Relaxed surfaces of Ti3CoN (Cmcm)

Miller indices refer to the conventional cell with roughly a = 3.0 Å, b = 10.4 Å, c = 8.1 Å. A slab's termination, or an adsorbate's site, needn't be the most stable one. Unless it was free, the lattice is the bulk crystal's, which may come from another functional.

A (130) slab (10 Co, 10 N and 30 Ti atoms), relaxed in r2SCAN:
50
Lattice="6.8814 0 0 0 8.0787 0 0 0 24.8611" pbc="T T F"
Co 1.99 6.059 7.561
Ti 4.506 6.059 7.584
N 4.95 0.02 7.835
N 4.95 4.02 7.835
Ti 0.082 4.463 7.769
Ti 0.082 7.656 7.769
Ti 2.949 0.447 8.181
Ti 2.949 3.593 8.181
Ti 5.406 2.02 8.306
Co 0.98 2.02 8.494
Co 0.033 6.059 9.53
Ti 2.56 6.059 9.786
Ti 5.024 4.523 9.962
Ti 5.024 7.595 9.962
N 3.012 0.016 10.161
N 3.012 4.023 10.161
Ti 0.992 0.489 10.418
Ti 0.992 3.551 10.418
Ti 3.496 2.02 10.578
Co 5.934 2.02 10.673
Co 4.989 6.059 11.872
Ti 0.564 6.059 12
Ti 3.049 4.525 12.194
Ti 3.049 7.593 12.194
N 1.044 0 12.43
N 1.044 4.039 12.43
Ti 5.919 0.486 12.667
Ti 5.919 3.553 12.667
Ti 1.524 2.02 12.861
Co 3.979 2.02 12.988
Co 3.035 6.059 14.187
Ti 5.473 6.059 14.283
Ti 1.095 4.528 14.443
Ti 1.095 7.59 14.443
N 5.957 4.055 14.7
N 5.957 8.063 14.7
Ti 3.944 0.484 14.899
Ti 3.944 3.556 14.899
Ti 6.409 2.02 15.075
Co 2.054 2.02 15.331
Co 1.107 6.059 16.367
Ti 3.563 6.059 16.555
Ti 6.019 4.486 16.68
Ti 6.019 7.632 16.68
N 4.018 4.059 17.026
N 4.018 8.059 17.026
Ti 2.005 0.423 17.092
Ti 2.005 3.616 17.092
Co 0.097 2.02 17.3
Ti 4.462 2.02 17.277

A (011) slab (8 Co, 8 N and 24 Ti atoms), relaxed in r2SCAN:
40
Lattice="2.9878 0 0 0 13.2037 0 0 0 26.7335" pbc="T T F"
Ti 1.494 9.965 7.542
Ti 0 12.565 7.515
Ti 0 2.715 8.19
N 1.494 4.113 8.495
Co 1.494 0.792 8.609
Co 1.494 7.593 8.611
N 0 10.817 8.612
Ti 0 5.441 8.972
Ti 0 9.095 9.852
Ti 1.494 11.567 9.872
Ti 0 0.886 10.596
Ti 1.494 3.387 10.552
Ti 1.494 6.887 11.231
Co 0 4.978 11.69
N 1.494 1.693 11.797
N 0 8.253 11.764
Co 0 11.581 11.866
Ti 1.494 9.625 12.253
Ti 0 2.45 13.04
Ti 1.494 13.17 13.026
Ti 1.494 4.998 13.693
Ti 0 7.482 13.707
Ti 0 11.027 14.48
N 0 5.755 14.936
Co 1.494 9.071 14.867
Co 1.494 2.471 15.043
N 1.494 12.399 14.97
Ti 0 0.561 15.502
Ti 1.494 6.562 16.137
Ti 0 4.061 16.181
Ti 0 9.084 16.862
Ti 1.494 11.557 16.882
Ti 1.494 2.009 17.76
Co 0 6.656 18.124
N 1.494 9.834 18.121
Co 0 13.059 18.123
N 0 3.335 18.238
Ti 1.494 4.734 18.543
Ti 1.494 8.087 19.218
Ti 0 10.686 19.191

A (001) slab (4 Co, 4 N and 12 Ti atoms, net moment 1.4 μB), relaxed in r2SCAN with the first 7 atoms held:
20
Lattice="2.9878 0 0 1.4939 5.2218 0 0 0 29.3281" pbc="T T F"
N 0 0 11.88
Ti 1.494 1.367 12.37
Co 2.988 2.643 13.899
Ti 1.494 4.599 13.899
Ti 1.494 1.367 15.429
N 0 0 15.919
Ti 2.988 3.855 16.409
Ti 1.494 1.394 7.552
N 2.988 0.084 7.769
Ti 2.988 3.966 8.289
Co 1.494 2.642 9.741
Ti 2.988 0.626 9.888
Ti 2.988 3.852 11.38
Co 1.494 2.587 17.916
Ti 2.988 0.613 17.952
Ti 2.988 3.84 19.464
N 1.494 5.211 19.947
Ti 1.494 1.381 20.463
Ti 1.494 4.533 21.867
Co 2.988 2.61 22.024

A (131) slab (10 Co, 10 N and 30 Ti atoms, net moment 1 μB), relaxed in r2SCAN with the first 19 atoms held:
50
Lattice="6.8814 0 0 1.9459 8.3909 0 0 0 25.045" pbc="T T F"
Ti 8.398 7.775 10.836
Ti 1.108 1.976 10.889
N 5.979 1.439 10.991
Co 3.049 3.531 11.011
Co 3.974 7.737 10.971
Ti 3.969 0.901 11.093
Ti 5.506 3.493 11.146
Ti 7.989 4.921 11.716
N 5.979 5.328 12.083
Ti 3.969 5.734 12.449
Ti 6.452 7.163 13.019
Ti 6.044 1.364 13.072
N 4.033 0.826 13.174
Co 1.103 2.918 13.194
Co 2.028 7.125 13.154
Ti 2.023 0.288 13.276
Ti 3.56 2.88 13.329
Ti 6.044 4.309 13.899
N 4.033 4.715 14.265
Ti 4.838 6.056 7.551
N 3.048 6.733 7.828
Ti 7.924 6.992 8.141
Ti 1.566 0.072 8.717
N 1.054 2.095 8.73
Ti 3.084 2.609 8.843
Co 5.947 8.291 8.823
Ti 5.913 1.525 8.956
Ti 7.381 4.075 8.984
Co 4.957 4.248 8.966
Ti 3.045 5.578 9.566
N 7.924 5.939 9.857
Ti 5.916 6.319 10.259
Ti 2.007 5.104 14.57
Ti 4.467 6.548 15.152
N 2.082 0.209 15.348
Ti 4.111 0.736 15.259
Co 6.985 6.48 15.394
Ti 2.007 8.056 15.386
Co 6.052 2.368 15.451
Ti 1.637 2.272 15.625
Ti 4.08 3.777 16.102
N 2.07 4.133 16.475
Ti 6.964 4.528 16.684
Ti 2.511 5.944 17.302
Co 5.013 5.968 17.307
Ti 4.052 8.339 17.338
Co 4.101 1.455 17.486
Ti 6.922 7.478 17.545
Ti 6.424 1.478 17.564
N 2.061 7.929 17.618
